Relaxed structures: P41212 TeO2(101) on Pna21 BeSiN2(010)

1 cell of TeO2(101) on 2 of BeSiN2(010), with [010] along [100]; the film is strained by +4.1% and +4.0% in the plane and −4.4% along its normal. The learned potential PET-MAD placed the film on the substrate, for up to three pairs of terminations. DFT then relaxed up to 6 Å on each side of the interface, with the rest of the substrate held and the rest of the film rigid, and the same atoms of each slab alone.

The interface (24 Be, 48 N, 40 O, 24 Si and 20 Te atoms), relaxed in r2SCAN+rVV10:
156
Lattice="0 4.9695 0 -9.3444 0 0 0 0 50.4" pbc="T T F"
N -8.76 2.895 7.357
N -4.087 2.895 7.357
N -6.373 4.52 7.424
N -1.701 4.52 7.424
Si -7.159 3.055 7.586
Si -2.487 3.055 7.586
Be -4.768 4.339 7.579
Be -0.096 4.339 7.579
Be -9.341 2.042 8.697
N -6.425 2.042 8.746
Be -4.668 2.042 8.697
N -1.753 2.042 8.746
N -8.75 0.374 8.798
Si -7.004 0.424 8.769
N -4.078 0.374 8.798
Si -2.332 0.424 8.769
N -8.775 2.905 10.249
N -4.103 2.905 10.249
Si -9.341 4.543 10.24
Si -4.669 4.543 10.24
N -6.42 4.585 10.215
N -1.748 4.585 10.215
Be -7.014 2.905 10.271
Be -2.342 2.905 10.271
N -8.78 0.425 11.643
N -4.108 0.425 11.643
Be -7.007 0.41 11.655
Be -2.335 0.41 11.655
Si -9.342 2.063 11.656
N -6.418 2.091 11.673
Si -4.669 2.063 11.656
N -1.746 2.091 11.673
N -8.754 2.878 13.074
Si -7.006 2.907 13.092
N -4.082 2.878 13.074
Si -2.333 2.907 13.092
N -6.444 4.547 13.109
N -1.772 4.547 13.109
Be -9.343 4.559 13.093
Be -4.671 4.559 13.093
N -8.754 0.394 14.543
Si -7.006 0.422 14.526
N -4.082 0.394 14.543
Si -2.333 0.422 14.526
Be -9.343 2.075 14.525
N -6.444 2.062 14.508
Be -4.671 2.075 14.525
N -1.772 2.062 14.508
N -6.418 4.576 15.944
N -1.746 4.576 15.944
N -8.78 2.907 15.979
Be -7.007 2.895 15.962
N -4.108 2.907 15.979
Be -2.335 2.895 15.962
Si -9.342 4.548 15.961
Si -4.669 4.548 15.961
N -8.78 0.422 17.377
Be -7.007 0.41 17.394
N -4.108 0.422 17.377
Be -2.335 0.41 17.394
Si -9.342 2.063 17.395
N -6.418 2.091 17.412
Si -4.669 2.063 17.395
N -1.746 2.091 17.412
N -8.757 2.881 18.82
Si -7.005 2.904 18.835
N -4.082 2.877 18.816
Si -2.336 2.911 18.826
N -6.443 4.545 18.835
N -1.767 4.55 18.841
Be -9.337 4.561 18.832
Be -4.673 4.556 18.828
Si -7.003 0.423 20.242
Si -2.345 0.43 20.236
N -6.446 2.064 20.246
N -8.757 0.401 20.268
N -4.089 0.379 20.266
Be -9.333 2.084 20.278
Be -4.68 2.068 20.276
N -1.774 2.075 20.253
Be -2.353 2.928 21.682
Si -4.67 4.535 21.716
Si -9.326 4.595 21.729
N -6.422 4.574 21.678
N -1.743 4.608 21.686
Be -7.002 2.912 21.804
N -4.1 2.903 21.753
N -8.787 2.956 21.773
Be -7.114 0.642 22.835
Be -2.452 0.633 22.843
N -4.033 0.428 23.052
N -8.731 0.499 23.071
N -6.417 2.037 23.147
Si -4.759 1.984 23.122
Si -9.313 2.072 23.161
N -1.737 2.095 23.161
O -4.158 2.605 24.579
O -8.948 2.929 24.596
Te -2.398 3.266 24.722
Te -6.272 0.05 25.905
O -1.665 1.997 26.016
O -8.038 0.785 26.084
Te -8.962 2.457 26.426
O -3.518 4.21 26.407
O -6.971 3.389 26.572
O -0.81 4.587 27.302
O -5.63 0.698 27.555
Te -2.542 0.052 27.76
Te -5.72 2.431 28.774
O -2.787 3.33 28.84
O -7.517 1.984 29.131
O -0.8 1.529 29.518
Te -8.688 0.336 29.739
O -4.71 1.414 30.034
O -6.093 3.954 30.242
Te -2.151 2.795 30.552
O -0.718 3.999 30.776
O -3.371 4.418 31.328
Te -5.175 0.024 31.52
O -8.096 0.732 31.478
Te -8.351 2.474 32.675
O -5.469 3.273 32.731
O -0.824 2.006 32.939
O -3.46 1.527 33.383
Te -2.004 0.302 33.623
O -7.355 1.414 33.899
O -8.738 3.954 34.107
Te -4.796 2.795 34.417
O -3.364 3.999 34.641
O -6.016 4.418 35.193
O -1.397 0.732 35.343
Te -7.821 0.024 35.385
Te -1.652 2.474 36.54
O -8.114 3.273 36.596
O -3.47 2.006 36.803
O -6.105 1.527 37.248
Te -4.649 0.302 37.487
O -0.656 1.414 37.763
O -2.039 3.954 37.972
Te -7.441 2.795 38.281
O -5.976 4 38.521
O -8.646 4.464 39.015
O -3.937 0.724 39.198
Te -1.093 4.958 39.266
O -6.066 1.866 40.357
Te -4.307 2.468 40.356
O -1.406 3.263 40.553
Te -7.375 0.589 41.534
O -8.384 2.203 41.503
O -3.52 1.391 41.774
O -4.974 3.816 41.808
Te -0.748 3.116 42.333
O -9.11 4.721 42.481
Te -4.166 0.036 43.034
O -6.283 0.871 43.023
O -2.434 4.175 43.018

The strained slab of P41212 TeO2(101) alone (40 O and 20 Te atoms), relaxed in r2SCAN+rVV10:
60
Lattice="0 4.9695 0 -9.3444 0 0 0 0 32" pbc="T T F"
O -4.366 1.703 6.998
Te -2.629 2.514 6.999
O -0.506 3.323 6.995
O -7.02 2.283 7.531
Te -6.05 0.674 7.666
O -1.85 1.304 8.201
O -3.268 3.862 8.248
Te -8.754 3.107 8.482
O -7.795 4.735 8.464
O -5.413 0.779 9.443
O -0.756 4.325 9.658
Te -2.502 4.946 9.662
Te -5.694 2.45 10.78
O -2.894 3.224 10.837
O -7.48 1.948 11.061
O -0.833 1.499 11.473
Te -8.716 0.312 11.72
O -4.729 1.399 12.015
O -6.112 3.939 12.223
Te -2.169 2.78 12.533
O -0.737 3.984 12.758
O -3.39 4.403 13.309
Te -5.194 0.009 13.501
O -8.115 0.717 13.459
Te -8.37 2.46 14.656
O -5.488 3.258 14.712
O -0.843 1.992 14.92
O -3.478 1.512 15.364
Te -2.023 0.288 15.604
O -7.374 1.399 15.88
O -8.757 3.939 16.088
Te -4.815 2.78 16.398
O -3.383 3.984 16.622
O -6.035 4.403 17.174
O -1.416 0.717 17.324
Te -7.84 0.009 17.366
Te -1.671 2.46 18.521
O -8.133 3.258 18.577
O -3.488 1.992 18.785
O -6.124 1.512 19.229
Te -4.668 0.288 19.468
O -0.675 1.399 19.744
O -2.058 3.939 19.953
Te -7.46 2.78 20.263
O -5.994 3.985 20.502
O -8.665 4.449 20.997
O -3.955 0.709 21.179
Te -1.112 4.943 21.247
O -6.085 1.851 22.338
Te -4.326 2.453 22.337
O -1.424 3.248 22.534
Te -7.394 0.574 23.515
O -8.403 2.188 23.484
O -3.538 1.376 23.755
O -4.993 3.801 23.789
Te -0.766 3.101 24.314
O -9.129 4.706 24.462
Te -4.184 0.021 25.016
O -6.302 0.856 25.003
O -2.453 4.16 24.999

The interface (24 Be, 48 N, 40 O, 24 Si and 20 Te atoms), relaxed in r2SCAN+rVV10:
156
Lattice="0 4.9695 0 -9.3444 0 0 0 0 50.4" pbc="T T F"
N -8.725 0.455 7.437
N -4.053 0.455 7.437
N -6.356 2.101 7.373
N -1.684 2.101 7.373
Si -7.089 0.672 7.626
Si -2.417 0.672 7.626
Be -4.794 1.942 7.581
Be -0.122 1.942 7.581
Be -6.993 2.931 8.726
Be -2.321 2.931 8.726
N -8.773 2.904 8.818
N -4.101 2.904 8.818
Si -9.334 4.538 8.78
Si -4.662 4.538 8.78
N -6.409 4.565 8.769
N -1.736 4.565 8.769
N -8.784 0.411 10.227
N -4.112 0.411 10.227
Be -7.01 0.413 10.286
Be -2.338 0.413 10.286
Si -9.341 2.058 10.252
N -6.414 2.089 10.265
Si -4.669 2.058 10.252
N -1.741 2.089 10.265
N -8.751 2.878 11.659
Si -7.006 2.907 11.673
N -4.079 2.878 11.659
Si -2.333 2.907 11.673
N -6.444 4.547 11.691
N -1.772 4.547 11.691
Be -9.343 4.559 11.674
Be -4.671 4.559 11.674
N -8.754 0.394 13.124
Si -7.006 0.422 13.107
N -4.082 0.394 13.124
Si -2.333 0.422 13.107
Be -9.343 2.075 13.106
N -6.444 2.062 13.089
Be -4.671 2.075 13.106
N -1.772 2.062 13.089
Be -7.007 2.895 14.544
Be -2.335 2.895 14.544
Si -9.342 4.548 14.542
Si -4.669 4.548 14.542
N -6.418 4.576 14.525
N -1.746 4.576 14.525
N -8.78 2.907 14.56
N -4.108 2.907 14.56
N -8.78 0.422 15.959
Be -7.007 0.41 15.975
N -4.108 0.422 15.959
Be -2.335 0.41 15.975
Si -9.342 2.063 15.977
N -6.418 2.091 15.994
Si -4.669 2.063 15.977
N -1.746 2.091 15.994
N -8.754 2.878 17.395
Si -7.006 2.907 17.412
N -4.082 2.878 17.395
Si -2.333 2.907 17.412
N -6.444 4.547 17.43
N -1.772 4.547 17.43
Be -9.343 4.559 17.413
Be -4.671 4.559 17.413
N -8.751 0.396 18.841
Si -7.001 0.42 18.849
Be -9.341 2.072 18.836
N -6.438 2.061 18.834
Be -4.674 2.071 18.843
N -1.775 2.066 18.833
N -4.079 0.396 18.867
Si -2.329 0.424 18.851
Si -9.335 4.538 20.244
N -8.782 2.893 20.266
Be -7.011 2.892 20.296
N -4.112 2.904 20.317
Be -2.328 2.903 20.293
Si -4.676 4.547 20.273
N -6.413 4.566 20.254
N -1.742 4.58 20.264
N -8.763 0.419 21.661
N -4.097 0.423 21.722
Si -4.702 2.047 21.71
Si -9.333 2.053 21.708
Be -6.993 0.388 21.81
Be -2.301 0.447 21.792
N -6.428 2.053 21.803
N -1.742 2.098 21.756
Be -0.093 4.418 22.834
Be -4.856 4.436 22.908
N -8.781 2.926 23.054
N -4.029 2.949 23.095
Si -7.089 3 23.144
Si -2.243 3.052 23.118
N -6.393 4.508 23.128
N -1.661 4.608 23.155
O -6.72 2.134 24.637
O -2.161 2.324 24.659
Te -4.034 1.857 24.941
O -8.376 3.996 25.723
Te -0.681 0 25.894
O -4.519 3.296 26.056
Te -7.274 2.554 26.377
O -3.057 0.825 26.536
O -8.868 1.455 26.641
O -5.894 0.454 27.134
O -1.15 4.168 27.53
Te -4.231 4.806 27.666
Te -1.027 2.473 28.799
O -3.985 1.585 28.859
O -8.575 2.958 29.105
O -5.947 3.408 29.499
Te -7.382 4.606 29.757
O -2.034 3.499 30.035
O -0.651 0.959 30.244
Te -4.593 2.119 30.554
O -6.026 0.914 30.778
O -3.373 0.495 31.329
O -7.992 4.181 31.479
Te -1.569 4.889 31.522
O -1.275 1.64 32.732
Te -7.738 2.439 32.676
O -5.92 2.907 32.94
O -3.284 3.386 33.384
Te -4.74 4.611 33.624
O -8.733 3.499 33.9
O -7.35 0.959 34.108
Te -1.948 2.119 34.418
O -3.38 0.914 34.643
O -0.728 0.495 35.194
O -5.346 4.181 35.344
Te -8.268 4.889 35.386
Te -5.092 2.439 36.541
O -7.974 1.64 36.597
O -3.274 2.907 36.805
O -0.639 3.386 37.249
Te -2.095 4.611 37.489
O -6.088 3.499 37.765
O -4.705 0.959 37.973
Te -8.647 2.119 38.283
O -0.768 0.913 38.522
O -7.442 0.449 39.017
O -2.807 4.189 39.199
Te -5.65 4.925 39.267
Te -2.437 2.445 40.358
O -0.677 3.047 40.359
O -5.338 1.651 40.555
O -7.704 2.71 41.504
Te -8.714 4.324 41.535
O -1.77 1.098 41.809
O -3.224 3.522 41.775
Te -5.996 1.797 42.335
O -6.979 0.192 42.483
O -4.309 0.738 43.02
O -0.461 4.042 43.024
Te -2.578 4.877 43.036
